Relaxed structures from a DFT study of interstitial H at the Lomer edge dislocation in Si (Fd-3m)

They can include metastable forms and reference structures, such as a clean host or a free molecule. Learned potentials proposed many of the starting structures, and made any amorphous part.

The defect in the dipole's cell (HSi560, charge -1), relaxed in r2SCAN:
561
Lattice="19.118 -19.3038 -1.9265 19.1181 19.3038 1.9234 0 0 15.3992" pbc="T T T"
Si 19.196 -17.249 -0.001
Si 21.214 -15.867 -0.002
Si 17.385 -15.843 -0.002
Si 15.894 -11.678 -0.001
Si 19.629 -11.739 -0.002
Si 23.471 -11.734 -0.002
Si 12.121 -11.561 -0.002
Si 25.452 -10.371 -0.002
Si 10.191 -10.292 -0.001
Si 14.046 -10.296 -0.002
Si 17.785 -10.317 -0.001
Si 21.554 -10.346 -0.002
Si 8.276 -6.471 -0.001
Si 12.12 -6.47 -0.001
Si 15.834 -6.306 -0.001
Si 19.545 -6.187 -0.002
Si 23.409 -6.164 -0.002
Si 27.361 -6.047 -0.002
Si 31.281 -6.049 -0.002
Si 10.198 -5.237 -0.001
Si 6.493 -5.022 -0.001
Si 13.905 -5.02 -0.001
Si 17.589 -4.812 -0.002
Si 21.411 -4.797 -0.002
Si 25.307 -4.741 -0.002
Si 33.336 -4.741 -0.002
Si 29.327 -4.588 -0.002
Si 9.006 -1.245 -0.001
Si 11.388 -1.244 -0.001
Si 5.412 -0.765 0
Si 14.976 -0.761 -0.001
Si 27.039 -0.793 -0.002
Si 1.54 -0.709 0
Si 18.834 -0.702 -0.001
Si 22.634 -0.693 -0.002
Si 35.903 -0.667 -0.003
Si 31.958 -0.551 -0.003
Si 18.847 -18.593 1.924
Si 17.577 -14.486 1.923
Si 21.394 -14.496 1.923
Si 19.53 -13.107 1.923
Si 23.396 -13.137 1.923
Si 15.826 -12.989 1.926
Si 10.195 -9.011 1.924
Si 14.051 -9.01 1.923
Si 17.789 -8.979 1.923
Si 21.557 -8.953 1.922
Si 25.453 -8.936 1.923
Si 29.315 -8.932 1.924
Si 8.262 -7.746 1.924
Si 12.128 -7.746 1.924
Si 15.896 -7.622 1.923
Si 19.635 -7.558 1.922
Si 23.478 -7.569 1.922
Si 27.383 -7.49 1.923
Si 10.2 -3.991 1.924
Si 6.587 -3.72 1.924
Si 13.815 -3.718 1.924
Si 17.405 -3.454 1.922
Si 21.239 -3.425 1.921
Si 25.188 -3.345 1.923
Si 33.465 -3.344 1.924
Si 8.51 -2.477 1.924
Si 11.889 -2.477 1.924
Si 4.989 -2.098 1.925
Si 15.413 -2.095 1.922
Si 19.218 -2.048 1.921
Si 23.092 -2.016 1.921
Si 35.569 -2.021 1.923
Si 31.572 -1.9 1.928
Si 7.94 1.895 1.924
Si 12.448 1.895 1.925
Si 3.937 2.022 1.925
Si 16.436 2.03 1.925
Si 20.279 2.067 1.929
Si 34.515 2.1 1.921
Si 27.598 2.433 1.914
Si 31.001 2.49 1.932
Si 10.195 3.11 1.924
Si 6.044 3.342 1.924
Si 14.338 3.347 1.927
Si 18.275 3.444 1.924
Si 25.692 3.716 1.917
Si 32.924 3.73 1.927
Si 29.28 3.97 1.917
Si 8.259 7.48 1.924
Si 12.129 7.481 1.925
Si 16.032 7.572 1.925
Si 19.864 7.579 1.926
Si 23.606 7.625 1.924
Si 27.376 7.748 1.922
Si 10.196 8.923 1.924
Si 14.056 8.932 1.925
Si 17.944 8.967 1.925
Si 21.718 8.989 1.924
Si 25.452 9.011 1.923
Si 23.682 12.996 1.923
Si 16.11 13.139 1.925
Si 19.976 13.111 1.924
Si 18.112 14.499 1.924
Si 21.929 14.489 1.924
Si 29.358 -3.164 1.956
Si 27.156 -1.992 1.986
Si 23.995 2.2 1.997
Si 22.04 3.528 1.96
Si 19.197 -17.249 3.848
Si 21.214 -15.867 3.848
Si 17.387 -15.842 3.848
Si 15.895 -11.677 3.85
Si 19.629 -11.739 3.848
Si 23.471 -11.734 3.847
Si 12.12 -11.562 3.845
Si 25.452 -10.371 3.848
Si 10.192 -10.292 3.849
Si 14.046 -10.297 3.847
Si 17.785 -10.316 3.849
Si 21.554 -10.345 3.847
Si 8.276 -6.471 3.849
Si 12.12 -6.47 3.848
Si 15.833 -6.308 3.848
Si 19.542 -6.189 3.846
Si 23.405 -6.17 3.848
Si 10.198 -5.238 3.849
Si 6.493 -5.021 3.849
Si 13.904 -5.021 3.848
Si 17.587 -4.813 3.847
Si 21.408 -4.8 3.845
Si 25.301 -4.747 3.848
Si 33.336 -4.742 3.85
Si 9.008 -1.243 3.849
Si 11.391 -1.243 3.849
Si 5.412 -0.765 3.85
Si 14.987 -0.763 3.848
Si 1.54 -0.709 3.85
Si 18.854 -0.707 3.847
Si 22.72 -0.673 3.845
Si 35.902 -0.666 3.847
Si 26.668 -0.56 3.841
Si 31.96 -0.545 3.85
Si 7.548 0.544 3.849
Si 12.849 0.546 3.849
Si 3.604 0.668 3.85
Si 16.79 0.678 3.848
Si 20.658 0.721 3.847
Si 24.514 0.775 3.842
Si 34.094 0.767 3.848
Si 30.501 1.243 3.848
Si 10.194 4.571 3.85
Si 6.17 4.74 3.849
Si 25.604 5.021 3.844
Si 29.298 5.227 3.841
Si 8.233 6.034 3.85
Si 23.672 6.31 3.848
Si 27.384 6.474 3.849
Si 31.221 6.463 3.843
Si 21.722 10.324 3.849
Si 25.456 10.295 3.848
Si 19.876 11.745 3.849
Si 23.612 11.683 3.848
Si 22.119 15.845 3.848
Si 18.293 15.869 3.849
Si 20.309 17.252 3.848
Si 27.358 -6.051 3.853
Si 31.289 -6.063 3.861
Si 29.338 -4.615 3.869
Si 28.119 1.232 3.852
Si 14.213 4.744 3.851
Si 18.1 4.814 3.851
Si 21.882 4.861 3.878
Si 33.016 5.028 3.851
Si 12.154 6.037 3.851
Si 16.103 6.172 3.851
Si 19.942 6.231 3.864
Si 14.058 10.366 3.85
Si 17.949 10.355 3.851
Si 16.032 11.739 3.85
Si 12.135 11.812 3.851
Si 18.847 -18.593 5.774
Si 17.578 -14.485 5.773
Si 21.394 -14.496 5.773
Si 19.531 -13.106 5.773
Si 23.396 -13.137 5.772
Si 15.824 -12.992 5.774
Si 10.196 -9.01 5.774
Si 14.049 -9.012 5.773
Si 17.788 -8.979 5.773
Si 21.555 -8.955 5.772
Si 25.452 -8.939 5.774
Si 29.314 -8.933 5.775
Si 8.263 -7.746 5.774
Si 12.128 -7.746 5.774
Si 15.894 -7.623 5.773
Si 19.634 -7.558 5.771
Si 23.475 -7.571 5.773
Si 27.38 -7.492 5.775
Si 10.198 -3.992 5.774
Si 6.587 -3.72 5.774
Si 13.812 -3.719 5.774
Si 17.398 -3.457 5.772
Si 21.222 -3.433 5.772
Si 25.165 -3.347 5.771
Si 33.46 -3.342 5.773
Si 29.314 -3.122 5.773
Si 8.51 -2.477 5.774
Si 11.887 -2.478 5.774
Si 4.988 -2.098 5.775
Si 15.411 -2.096 5.773
Si 19.208 -2.051 5.772
Si 23.067 -2.022 5.771
Si 35.567 -2.02 5.772
Si 27.06 -1.903 5.771
Si 31.564 -1.897 5.773
Si 7.941 1.895 5.774
Si 12.452 1.895 5.774
Si 3.938 2.021 5.774
Si 16.448 2.027 5.773
Si 20.3 2.059 5.772
Si 24.089 2.105 5.771
Si 34.518 2.1 5.772
Si 27.615 2.472 5.772
Si 30.996 2.478 5.773
Si 10.197 3.109 5.774
Si 6.045 3.341 5.774
Si 14.345 3.345 5.775
Si 18.29 3.44 5.773
Si 22.104 3.47 5.776
Si 25.694 3.721 5.771
Si 32.92 3.722 5.773
Si 29.303 3.988 5.771
Si 8.259 7.481 5.775
Si 12.129 7.482 5.776
Si 16.031 7.573 5.776
Si 19.859 7.586 5.785
Si 23.61 7.625 5.772
Si 27.377 7.748 5.774
Si 10.196 8.924 5.776
Si 14.056 8.932 5.776
Si 17.94 8.973 5.781
Si 21.72 8.988 5.774
Si 25.454 9.012 5.774
Si 23.682 12.997 5.772
Si 16.108 13.141 5.774
Si 19.976 13.112 5.774
Si 18.112 14.499 5.774
Si 21.929 14.49 5.773
Si 19.197 -17.249 7.698
Si 21.214 -15.867 7.698
Si 17.387 -15.841 7.698
Si 15.895 -11.676 7.697
Si 19.629 -11.739 7.698
Si 23.47 -11.735 7.697
Si 12.121 -11.562 7.702
Si 25.451 -10.375 7.698
Si 10.192 -10.292 7.699
Si 14.046 -10.297 7.7
Si 17.786 -10.315 7.698
Si 21.553 -10.346 7.698
Si 8.276 -6.471 7.699
Si 12.119 -6.47 7.699
Si 15.831 -6.309 7.698
Si 19.538 -6.192 7.698
Si 23.401 -6.169 7.697
Si 27.353 -6.043 7.698
Si 31.276 -6.045 7.697
Si 10.197 -5.238 7.699
Si 6.493 -5.021 7.699
Si 13.903 -5.021 7.699
Si 17.585 -4.814 7.698
Si 21.403 -4.803 7.698
Si 25.294 -4.744 7.698
Si 33.333 -4.739 7.698
Si 29.316 -4.581 7.698
Si 9.008 -1.243 7.698
Si 11.391 -1.243 7.699
Si 5.412 -0.765 7.7
Si 14.986 -0.763 7.698
Si 1.539 -0.708 7.7
Si 18.854 -0.709 7.698
Si 22.721 -0.672 7.698
Si 35.901 -0.666 7.697
Si 26.659 -0.552 7.698
Si 31.957 -0.545 7.698
Si 7.548 0.544 7.699
Si 12.849 0.546 7.699
Si 3.604 0.668 7.699
Si 16.79 0.676 7.698
Si 20.66 0.717 7.698
Si 24.52 0.772 7.698
Si 34.093 0.766 7.697
Si 28.115 1.239 7.697
Si 30.498 1.244 7.698
Si 10.196 4.57 7.699
Si 6.171 4.739 7.699
Si 14.217 4.742 7.699
Si 18.107 4.809 7.697
Si 21.915 4.825 7.698
Si 25.602 5.022 7.697
Si 33.014 5.024 7.697
Si 29.306 5.235 7.697
Si 8.234 6.032 7.699
Si 12.157 6.035 7.699
Si 16.109 6.169 7.698
Si 19.964 6.207 7.698
Si 23.674 6.311 7.697
Si 27.386 6.471 7.698
Si 31.227 6.47 7.697
Si 21.723 10.325 7.698
Si 25.456 10.298 7.698
Si 14.06 10.36 7.705
Si 17.943 10.365 7.699
Si 16.028 11.743 7.7
Si 19.877 11.745 7.699
Si 23.613 11.685 7.698
Si 12.14 11.804 7.707
Si 22.118 15.846 7.698
Si 18.291 15.87 7.699
Si 20.308 17.252 7.698
Si 18.847 -18.593 9.623
Si 17.577 -14.485 9.623
Si 21.394 -14.496 9.623
Si 19.53 -13.107 9.623
Si 23.396 -13.137 9.623
Si 15.826 -12.988 9.622
Si 10.195 -9.011 9.624
Si 14.051 -9.01 9.624
Si 17.788 -8.98 9.624
Si 21.556 -8.955 9.623
Si 25.452 -8.938 9.621
Si 29.315 -8.934 9.619
Si 8.262 -7.746 9.624
Si 12.127 -7.746 9.624
Si 15.896 -7.622 9.624
Si 19.634 -7.558 9.624
Si 23.476 -7.571 9.623
Si 27.381 -7.492 9.62
Si 10.198 -3.992 9.624
Si 6.587 -3.72 9.624
Si 13.812 -3.718 9.624
Si 17.398 -3.457 9.623
Si 21.222 -3.433 9.624
Si 25.165 -3.347 9.623
Si 33.46 -3.341 9.623
Si 29.314 -3.122 9.622
Si 8.51 -2.477 9.623
Si 11.888 -2.477 9.624
Si 4.988 -2.098 9.624
Si 15.411 -2.096 9.623
Si 19.208 -2.051 9.624
Si 23.066 -2.022 9.625
Si 35.567 -2.02 9.622
Si 27.06 -1.903 9.624
Si 31.563 -1.897 9.622
Si 7.941 1.895 9.624
Si 12.452 1.895 9.623
Si 3.938 2.021 9.624
Si 16.448 2.027 9.623
Si 20.299 2.059 9.623
Si 24.089 2.106 9.625
Si 34.518 2.101 9.621
Si 27.615 2.472 9.622
Si 30.996 2.478 9.623
Si 10.197 3.108 9.624
Si 6.045 3.341 9.624
Si 14.345 3.345 9.623
Si 18.289 3.441 9.623
Si 22.103 3.47 9.621
Si 25.694 3.721 9.624
Si 32.92 3.722 9.622
Si 29.303 3.988 9.624
Si 8.259 7.478 9.624
Si 12.13 7.479 9.623
Si 16.036 7.567 9.622
Si 19.859 7.586 9.612
Si 23.611 7.625 9.622
Si 27.378 7.748 9.621
Si 10.196 8.92 9.623
Si 14.062 8.922 9.623
Si 17.941 8.972 9.617
Si 21.72 8.987 9.621
Si 25.454 9.012 9.622
Si 23.682 12.997 9.623
Si 16.106 13.142 9.625
Si 19.975 13.112 9.623
Si 18.11 14.499 9.624
Si 21.928 14.49 9.623
Si 19.196 -17.249 11.548
Si 21.214 -15.867 11.548
Si 17.385 -15.842 11.548
Si 15.894 -11.678 11.549
Si 19.629 -11.739 11.548
Si 23.471 -11.734 11.547
Si 25.452 -10.371 11.547
Si 10.191 -10.292 11.549
Si 14.046 -10.296 11.549
Si 17.785 -10.316 11.549
Si 21.554 -10.345 11.548
Si 8.276 -6.471 11.549
Si 12.12 -6.47 11.549
Si 15.833 -6.307 11.549
Si 19.542 -6.189 11.55
Si 23.406 -6.17 11.547
Si 27.358 -6.051 11.543
Si 31.29 -6.064 11.534
Si 10.197 -5.238 11.549
Si 6.493 -5.022 11.549
Si 13.904 -5.021 11.549
Si 17.587 -4.812 11.549
Si 25.301 -4.746 11.547
Si 33.337 -4.744 11.545
Si 29.339 -4.615 11.526
Si 9.008 -1.243 11.548
Si 11.391 -1.243 11.549
Si 5.412 -0.765 11.549
Si 14.986 -0.762 11.548
Si 1.54 -0.709 11.549
Si 18.854 -0.707 11.55
Si 22.72 -0.672 11.55
Si 35.902 -0.667 11.546
Si 31.96 -0.545 11.545
Si 7.548 0.544 11.549
Si 12.849 0.546 11.549
Si 3.604 0.668 11.549
Si 16.789 0.678 11.548
Si 20.657 0.722 11.549
Si 34.095 0.767 11.546
Si 28.119 1.233 11.542
Si 30.501 1.243 11.548
Si 10.195 4.57 11.549
Si 6.17 4.739 11.549
Si 14.214 4.743 11.547
Si 18.101 4.812 11.547
Si 21.881 4.861 11.518
Si 33.017 5.029 11.544
Si 8.233 6.032 11.549
Si 12.155 6.035 11.547
Si 16.105 6.17 11.547
Si 19.942 6.231 11.533
Si 23.672 6.31 11.547
Si 27.384 6.474 11.546
Si 21.722 10.324 11.546
Si 25.456 10.295 11.548
Si 14.061 10.359 11.542
Si 17.949 10.355 11.546
Si 16.033 11.737 11.547
Si 19.876 11.744 11.547
Si 23.612 11.683 11.547
Si 12.141 11.803 11.54
Si 22.118 15.846 11.548
Si 18.291 15.87 11.548
Si 20.308 17.252 11.548
Si 12.121 -11.561 11.55
Si 21.408 -4.8 11.551
Si 26.668 -0.56 11.555
Si 24.514 0.776 11.554
Si 25.604 5.021 11.551
Si 29.297 5.227 11.555
Si 31.221 6.463 11.551
Si 29.358 -3.164 13.438
Si 27.157 -1.991 13.409
Si 23.994 2.2 13.399
Si 22.039 3.529 13.437
Si 18.848 -18.593 13.473
Si 17.576 -14.486 13.473
Si 21.394 -14.496 13.473
Si 19.53 -13.107 13.473
Si 23.396 -13.137 13.472
Si 15.824 -12.991 13.473
Si 10.195 -9.01 13.474
Si 14.051 -9.009 13.473
Si 17.788 -8.979 13.474
Si 21.557 -8.954 13.473
Si 25.453 -8.936 13.472
Si 29.315 -8.932 13.471
Si 8.262 -7.746 13.474
Si 12.128 -7.746 13.473
Si 15.896 -7.621 13.474
Si 19.635 -7.558 13.474
Si 23.478 -7.569 13.473
Si 27.383 -7.49 13.471
Si 10.199 -3.991 13.474
Si 6.587 -3.72 13.473
Si 13.814 -3.718 13.473
Si 17.405 -3.453 13.474
Si 21.239 -3.424 13.474
Si 25.188 -3.345 13.471
Si 33.466 -3.345 13.471
Si 8.509 -2.478 13.473
Si 11.889 -2.477 13.474
Si 4.989 -2.098 13.474
Si 15.413 -2.095 13.474
Si 19.217 -2.047 13.476
Si 23.091 -2.015 13.474
Si 35.57 -2.021 13.471
Si 31.573 -1.901 13.466
Si 7.94 1.895 13.474
Si 12.448 1.895 13.473
Si 3.937 2.021 13.474
Si 16.436 2.03 13.472
Si 20.279 2.067 13.469
Si 34.515 2.1 13.472
Si 27.597 2.433 13.48
Si 31.001 2.49 13.463
Si 10.195 3.109 13.474
Si 6.044 3.341 13.474
Si 14.339 3.346 13.471
Si 18.276 3.443 13.473
Si 25.691 3.716 13.478
Si 32.924 3.73 13.468
Si 29.279 3.97 13.478
Si 8.258 7.48 13.473
Si 12.13 7.48 13.473
Si 16.032 7.571 13.472
Si 19.864 7.579 13.47
Si 23.606 7.625 13.471
Si 27.376 7.748 13.473
Si 10.196 8.922 13.473
Si 14.056 8.932 13.472
Si 17.944 8.967 13.472
Si 21.718 8.989 13.471
Si 25.452 9.011 13.473
Si 23.682 12.996 13.472
Si 16.11 13.138 13.472
Si 19.976 13.111 13.473
Si 18.112 14.498 13.473
Si 21.929 14.489 13.473
H 25.544 0.082 15.396
Si 7.548 0.544 15.399
Si 12.843 0.546 15.398
Si 3.604 0.668 15.399
Si 16.773 0.684 15.398
Si 20.629 0.728 15.398
Si 34.094 0.763 15.396
Si 24.132 1.035 15.397
Si 28.173 1.205 15.397
Si 30.538 1.266 15.397
Si 10.194 4.571 15.398
Si 6.17 4.74 15.398
Si 14.214 4.742 15.398
Si 18.1 4.813 15.398
Si 21.896 4.84 15.398
Si 25.596 5.024 15.397
Si 33.014 5.026 15.397
Si 29.298 5.227 15.397
Si 8.233 6.034 15.398
Si 12.155 6.035 15.398
Si 16.103 6.174 15.398
Si 19.953 6.218 15.398
Si 23.667 6.313 15.397
Si 27.383 6.471 15.397
Si 31.221 6.464 15.397
Si 21.721 10.323 15.397
Si 25.455 10.295 15.397
Si 14.058 10.365 15.398
Si 17.949 10.355 15.398
Si 16.032 11.739 15.398
Si 19.876 11.744 15.398
Si 23.612 11.683 15.397
Si 12.136 11.811 15.397
Si 22.119 15.845 15.398
Si 18.293 15.869 15.398
Si 20.309 17.251 15.398
